Relaxed structures: I-42d CuAlS2(101) on R-3 CaPtF6(01-12)

2 cells of CuAlS2(101) on 2 of CaPtF6(01-12), with [010] along [2-1-10]; the film is strained by −1.3% and −4.0% in the plane and +2.9% along its normal. The learned potential PET-MAD placed the film on the substrate, for up to three pairs of terminations. DFT then relaxed up to 6 Å on each side of the interface, with the rest of the substrate held and the rest of the film rigid, and the same atoms of each slab alone.

The interface (16 Al, 10 Ca, 16 Cu, 60 F, 10 Pt and 32 S atoms), relaxed in r2SCAN+rVV10:
144
Lattice="5.0675 0 0 0 11.555 0 0 0 51.2" pbc="T T F"
F 3.464 0.217 6.539
F 3.464 5.995 6.539
F 1.065 0.809 7.607
F 1.885 3.914 7.556
F 1.065 6.587 7.607
F 1.885 9.692 7.556
Pt 2.625 5.602 8.202
Pt 2.625 11.379 8.202
Ca 0.141 2.684 8.331
Ca 0.141 8.461 8.331
F 3.348 1.51 8.846
F 4.182 4.605 8.784
F 3.348 7.287 8.846
F 4.182 10.383 8.784
F 1.783 5.184 9.942
F 1.783 10.961 9.942
F 0.885 2.327 10.364
F 0.885 8.105 10.364
F 4.359 0.303 11.437
F 3.521 2.965 11.397
F 4.359 6.08 11.437
F 3.521 8.743 11.397
Pt 0 1.999 12.063
Ca 2.534 4.888 12.063
Pt 0 7.776 12.063
Ca 2.534 10.665 12.063
F 1.564 1.044 12.723
F 0.708 3.704 12.682
F 1.564 6.822 12.723
F 0.708 9.482 12.682
F 4.212 1.666 13.781
F 4.212 7.443 13.781
F 3.389 4.555 14.131
F 3.389 10.332 14.131
F 1.825 2.516 15.229
F 0.97 5.176 15.188
F 1.825 8.294 15.229
F 0.97 10.954 15.188
Ca 0 1.333 15.848
Pt 2.534 4.221 15.848
Ca 0 7.11 15.848
Pt 2.534 9.999 15.848
F 3.242 0.149 16.466
F 4.098 3.267 16.507
F 3.242 5.926 16.466
F 4.098 9.044 16.507
F 1.678 3.888 17.565
F 1.678 9.665 17.565
F 0.856 1 17.915
F 0.856 6.777 17.915
F 3.504 1.621 18.973
F 4.359 4.739 19.013
F 3.504 7.398 18.973
F 4.359 10.516 19.013
Pt 0.014 0.664 19.625
Ca 2.548 3.558 19.636
Pt 5.062 6.439 19.62
Ca 2.538 9.327 19.616
F 0.752 2.349 20.236
F 0.672 8.149 20.216
F 1.556 5.505 20.302
F 1.587 11.295 20.261
F 4.255 6.092 21.343
F 4.368 0.285 21.387
F 3.662 3.391 21.615
F 2.401 9.373 21.822
F 2.157 1.433 22.726
F 1.387 4.096 22.92
F 4.746 8.156 23.008
Ca 0.544 0.065 23.344
Ca 0.373 6.044 23.332
Pt 2.968 3.064 23.399
F 2.396 7.04 23.367
Pt 3.048 8.872 23.651
F 4.597 2.071 23.763
F 3.675 10.7 23.752
F 3.794 4.694 24.056
F 1.368 9.699 24.258
F 2.064 2.712 25.242
F 3.936 8.486 25.601
S 1.242 6.42 26.166
S 3.929 0.528 26.257
Al 2.799 2.307 26.823
Al 0.038 8.147 26.847
S 3.905 4.152 27.333
S 1.347 9.863 27.381
Al 2.523 5.814 27.879
Al 0.083 0.025 27.989
S 1.36 1.826 28.53
S 3.809 7.546 28.605
Cu 0.024 3.551 29.168
Cu 2.56 9.328 29.208
S 1.342 5.306 29.784
S 3.878 11.09 29.825
Cu 2.561 1.299 30.379
Cu 0.029 7.046 30.385
S 3.875 3.037 31.055
S 1.324 8.799 31.07
Al 2.569 4.784 31.584
Al 0.04 10.556 31.606
S 1.316 0.739 32.232
S 3.85 6.517 32.232
Al 0.047 2.477 32.85
Al 2.581 8.254 32.85
S 1.335 4.218 33.402
S 3.869 9.996 33.402
Cu 2.553 0.173 34.065
Cu 0.019 5.951 34.065
S 3.891 1.915 34.654
S 1.357 7.692 34.654
Cu 2.548 3.654 35.248
Cu 0.015 9.432 35.248
S 3.868 5.387 35.907
S 1.335 11.164 35.907
Al 0.047 1.352 36.458
Al 2.581 7.13 36.458
S 1.316 3.088 37.078
S 3.85 8.866 37.078
Al 0.047 4.826 37.696
Al 2.581 10.603 37.696
S 3.869 0.79 38.248
S 1.335 6.567 38.248
Cu 2.553 2.523 38.911
Cu 0.019 8.3 38.911
S 3.891 4.264 39.5
S 1.357 10.042 39.5
Cu 0.043 0.25 40.075
Cu 2.576 6.027 40.075
S 1.353 1.984 40.76
S 3.887 7.761 40.76
Al 0.068 3.727 41.296
Al 2.602 9.504 41.296
S 1.299 5.514 41.885
S 3.832 11.292 41.885
Al 2.51 1.421 42.662
Al 5.044 7.198 42.662
S 3.773 3.287 43.048
S 1.239 9.064 43.048
Cu 2.906 5.378 43.414
Cu 0.372 11.155 43.414
Cu 0.191 2.14 44.043
Cu 2.725 7.917 44.043
S 1.721 0.826 44.663
S 4.255 6.603 44.663

The strained slab of I-42d CuAlS2(101) alone (16 Al, 16 Cu and 32 S atoms), relaxed in r2SCAN+rVV10:
64
Lattice="5.0675 0 0 0 11.555 0 0 0 32" pbc="T T F"
S 3.857 0.684 6.767
S 1.323 6.46 6.767
S 3.923 4.214 7.744
S 1.389 9.991 7.745
Al 2.973 2.264 7.919
Al 0.439 8.04 7.918
Al 0.036 0.044 8.467
Al 2.569 5.821 8.466
S 1.243 1.835 9.215
S 3.777 7.612 9.215
Cu 4.959 3.617 9.674
Cu 2.425 9.394 9.674
S 1.35 5.295 10.323
S 3.884 11.072 10.323
Cu 2.596 1.284 10.948
Cu 0.062 7.062 10.948
S 3.862 3.063 11.611
S 1.328 8.84 11.611
Al 2.565 4.807 12.149
Al 0.031 10.585 12.149
S 1.317 0.758 12.778
S 3.851 6.535 12.778
Al 0.049 2.495 13.395
Al 2.583 8.273 13.395
S 1.337 4.237 13.947
S 3.87 10.014 13.947
Cu 2.554 0.192 14.611
Cu 0.02 5.97 14.611
S 3.893 1.934 15.199
S 1.359 7.711 15.199
Cu 2.55 3.673 15.794
Cu 0.016 9.45 15.794
S 3.87 5.405 16.452
S 1.336 11.183 16.452
Al 0.048 1.371 17.003
Al 2.582 7.149 17.003
S 1.317 3.107 17.623
S 3.851 8.885 17.623
Al 0.049 4.845 18.241
Al 2.583 10.622 18.241
S 3.87 0.809 18.793
S 1.337 6.586 18.793
Cu 2.554 2.542 19.456
Cu 0.02 8.319 19.456
S 3.893 4.283 20.045
S 1.359 10.06 20.045
Cu 0.044 0.269 20.62
Cu 2.578 6.046 20.62
S 1.354 2.002 21.305
S 3.888 7.78 21.305
Al 0.069 3.746 21.841
Al 2.603 9.523 21.841
S 1.3 5.533 22.43
S 3.834 11.311 22.43
Al 2.512 1.44 23.207
Al 5.045 7.217 23.207
S 3.774 3.305 23.593
S 1.24 9.083 23.593
Cu 2.907 5.396 23.96
Cu 0.373 11.174 23.96
Cu 0.192 2.159 24.588
Cu 2.726 7.936 24.588
S 1.722 0.845 25.208
S 4.256 6.622 25.208

The interface (16 Al, 10 Ca, 16 Cu, 60 F, 10 Pt and 32 S atoms), relaxed in r2SCAN+rVV10:
144
Lattice="5.0675 0 0 0 11.555 0 0 0 51.2" pbc="T T F"
F 3.464 0.217 6.55
F 3.464 5.995 6.55
F 1.065 0.809 7.618
F 1.885 3.914 7.567
F 1.065 6.587 7.618
F 1.885 9.692 7.567
Pt 2.625 5.602 8.213
Pt 2.625 11.379 8.213
Ca 0.141 2.684 8.342
Ca 0.141 8.461 8.342
F 4.182 4.605 8.796
F 4.182 10.383 8.796
F 3.348 1.51 8.857
F 3.348 7.287 8.857
F 1.783 5.184 9.953
F 1.783 10.961 9.953
F 0.885 2.327 10.376
F 0.885 8.105 10.376
F 4.359 0.303 11.448
F 3.521 2.965 11.408
F 4.359 6.08 11.448
F 3.521 8.743 11.408
Pt 0 1.999 12.074
Ca 2.534 4.888 12.074
Pt 0 7.776 12.074
Ca 2.534 10.665 12.074
F 1.564 1.044 12.734
F 0.708 3.704 12.693
F 1.564 6.822 12.734
F 0.708 9.482 12.693
F 4.212 1.666 13.791
F 4.212 7.443 13.791
F 3.389 4.555 14.142
F 3.389 10.332 14.142
F 1.825 2.516 15.24
F 0.97 5.176 15.199
F 1.825 8.294 15.24
F 0.97 10.954 15.199
Ca 0 1.333 15.859
Pt 2.534 4.221 15.859
Ca 0 7.11 15.859
Pt 2.534 9.999 15.859
F 3.242 0.149 16.477
F 4.098 3.267 16.518
F 3.242 5.926 16.477
F 4.098 9.044 16.518
F 1.678 3.888 17.576
F 1.678 9.665 17.576
F 0.856 1 17.926
F 0.856 6.777 17.926
F 3.504 1.621 18.984
F 4.359 4.739 19.024
F 3.504 7.398 18.984
F 4.359 10.516 19.024
Pt 0.009 0.659 19.636
Ca 2.543 3.56 19.648
Pt 0 6.444 19.632
Ca 2.561 9.327 19.667
F 0.771 2.33 20.239
F 1.552 5.507 20.333
F 0.742 8.121 20.272
F 1.555 11.246 20.309
F 4.306 0.3 21.377
F 4.24 6.138 21.357
F 3.724 3.307 21.523
F 3.489 8.873 21.674
F 2.112 1.312 22.665
F 1.408 3.987 22.704
F 1.327 9.617 23.016
Ca 0.365 5.895 23.217
F 2.299 6.968 23.245
Ca 0.415 0.077 23.333
Pt 2.945 2.945 23.3
Pt 2.978 8.763 23.576
F 4.488 1.955 23.924
F 3.828 4.565 23.897
F 3.598 10.569 23.89
F 4.63 7.849 24.103
F 2.12 2.551 25.027
F 2.482 8.746 25.453
S 0.481 11.345 26.277
S 2.88 5.569 26.351
Cu 1.978 1.262 26.647
Cu 4.386 6.993 26.789
Cu 1.939 9.959 27.24
Cu 4.31 4.343 27.508
S 3.436 2.254 27.887
S 0.826 8.042 27.881
Al 4.715 0.414 28.261
Al 2.107 6.215 28.324
S 3.357 10.289 28.954
S 0.822 4.501 29.056
Al 2.078 2.722 29.638
Al 4.584 8.538 29.648
S 0.783 0.978 30.152
S 3.301 6.789 30.175
Cu 4.6 5.048 30.844
Cu 2.12 10.811 30.801
S 3.305 3.276 31.437
S 0.775 9.072 31.431
Cu 4.631 1.518 32.017
Cu 2.097 7.296 32.017
S 0.777 5.563 32.676
S 3.311 11.341 32.676
Al 2.065 3.82 33.227
Al 4.599 9.597 33.227
S 0.796 2.084 33.847
S 3.33 7.862 33.847
Al 2.064 0.346 34.465
Al 4.598 6.124 34.465
S 3.31 4.383 35.017
S 0.777 10.16 35.017
Cu 4.627 2.65 35.68
Cu 2.093 8.427 35.68
S 3.288 0.908 36.269
S 0.754 6.686 36.269
Cu 2.097 4.947 36.863
Cu 4.631 10.724 36.863
S 0.777 3.214 37.521
S 3.311 8.992 37.521
Al 2.065 1.471 38.073
Al 4.599 7.248 38.073
S 3.33 5.512 38.693
S 0.796 11.29 38.693
Al 4.598 3.775 39.31
Al 2.064 9.552 39.31
S 3.317 2.027 39.854
S 0.783 7.804 39.854
Cu 4.554 0.244 40.531
Cu 2.02 6.022 40.531
S 0.762 4.24 41.132
S 3.296 10.017 41.132
Cu 2.252 2.57 41.798
Cu 4.786 8.348 41.798
S 0.868 0.803 42.239
S 3.402 6.581 42.239
Al 4.601 4.783 42.982
Al 2.068 10.561 42.982
Al 4.189 1.224 43.515
Al 1.656 7.001 43.515
S 3.256 3.178 43.731
S 0.722 8.955 43.731
S 0.783 5.425 44.677
S 3.317 11.202 44.677

The strained slab of I-42d CuAlS2(101) alone (16 Al, 16 Cu and 32 S atoms), relaxed in r2SCAN+rVV10:
64
Lattice="5.0675 0 0 0 11.555 0 0 0 32" pbc="T T F"
S 2.98 5.563 6.793
S 0.447 11.34 6.793
Cu 1.982 1.113 7.363
Cu 4.516 6.89 7.364
Cu 4.362 4.347 8.029
Cu 1.829 10.125 8.029
S 3.455 2.26 8.394
S 0.921 8.037 8.394
Al 4.735 0.407 8.79
Al 2.201 6.185 8.791
S 0.882 4.503 9.564
S 3.416 10.281 9.564
Al 2.113 2.717 10.169
Al 4.647 8.495 10.169
S 0.808 0.985 10.686
S 3.342 6.763 10.686
Cu 4.65 5.031 11.359
Cu 2.117 10.809 11.359
S 3.349 3.261 11.962
S 0.815 9.039 11.962
Cu 4.67 1.492 12.546
Cu 2.136 7.27 12.546
S 0.817 5.537 13.204
S 3.35 11.314 13.204
Al 2.104 3.794 13.756
Al 4.638 9.571 13.756
S 0.835 2.058 14.376
S 3.369 7.835 14.376
Al 2.104 0.32 14.993
Al 4.637 6.098 14.993
S 3.35 4.356 15.545
S 0.816 10.134 15.545
Cu 4.666 2.623 16.209
Cu 2.132 8.401 16.209
S 3.327 0.882 16.797
S 0.794 6.659 16.797
Cu 2.136 4.92 17.392
Cu 4.67 10.698 17.392
S 0.817 3.188 18.05
S 3.35 8.965 18.05
Al 2.104 1.444 18.602
Al 4.638 7.222 18.602
S 3.369 5.486 19.222
S 0.835 11.264 19.222
Al 4.637 3.748 19.839
Al 2.104 9.526 19.839
S 3.356 2.001 20.383
S 0.822 7.778 20.383
Cu 4.593 0.218 21.06
Cu 2.06 5.995 21.06
S 0.801 4.214 21.66
S 3.335 9.991 21.66
Cu 2.292 2.544 22.327
Cu 4.825 8.321 22.327
S 0.907 0.777 22.768
S 3.441 6.554 22.768
Al 4.641 4.757 23.511
Al 2.107 10.534 23.511
Al 4.229 1.197 24.043
Al 1.695 6.975 24.043
S 3.295 3.151 24.26
S 0.761 8.929 24.26
S 0.822 5.398 25.206
S 3.356 11.176 25.206
